Relaxed point defects in BaKGeAgTe4 (I222)

Each is one defect in a periodic cell, named by the atoms that it adds and removes. Nearby atoms may have rearranged, and its site needn't be the most stable one. Unless it was free, the lattice is the bulk crystal's, which may come from another functional.

One Ag vacancy (Ag7Ba8Ge8K8Te32), relaxed in r2SCAN+rVV10:
63
Lattice="8.2525 -8.3759 7.4076 16.505 0 14.8152 -16.505 16.7519 0" pbc="T T T"
Te -1.413 2.718 1.601
Te -9.719 11.144 1.6
K -8.293 8.42 3.682
Ge -4.126 8.376 3.706
Te -5.62 6.881 5.192
Te 2.693 -1.443 5.374
Te 1.409 2.748 5.703
Te -1.417 5.628 5.67
Te -6.835 11.124 5.67
Te -9.662 14.004 5.703
K 4.126 -4.137 7.408
Ba 0.017 0 7.408
Ag 4.126 0 7.408
Ba 8.236 0 7.408
K 4.126 4.137 7.408
Ge -0.008 4.195 7.361
K -4.126 4.399 7.408
Ba -8.109 8.376 7.408
Ba -0.143 8.376 7.408
K -4.126 12.353 7.408
Ge -8.245 12.557 7.361
Te 9.719 -2.768 9.007
Te 1.413 5.657 9.009
Te 6.844 2.748 9.113
Te -1.417 11.124 9.145
Te 5.56 -1.443 9.441
Te 2.693 1.443 9.441
Te -2.633 6.881 9.623
Te -5.62 9.871 9.623
Ag 8.257 -4.201 11.047
Ag -0.005 4.201 11.047
Ba 12.395 -4.167 11.134
K 8.293 -0.044 11.09
Ge 12.379 0 11.119
Ba 4.11 4.209 11.089
Ge -4.126 8.376 11.109
K 0.041 8.42 11.133
Ag 8.248 4.175 11.176
Ag 0.005 12.577 11.176
Te 5.62 1.495 12.6
Te 13.812 -6.933 12.782
Te 10.951 -1.439 12.785
Te 2.705 6.935 12.776
Te 9.666 2.718 13.214
Te 6.786 5.608 13.216
Te 1.466 11.144 13.216
Te -1.413 14.033 13.214
Ag 12.379 0 14.815
Ag 4.126 8.376 14.815
Ge 16.513 -4.181 14.861
Ge 8.245 4.181 14.861
Te 9.662 5.628 16.52
Te 17.922 -2.748 16.552
Te 13.807 -1.439 16.845
Te 10.951 1.439 16.845
Te 5.547 6.935 16.854
Te 2.705 9.817 16.854
Ba 20.615 -4.209 18.542
Ge 12.379 0 18.512
K 16.465 -0.044 18.541
Ba 12.395 4.167 18.496
Te 22.059 -6.937 20.193
Te 13.8 1.441 20.184
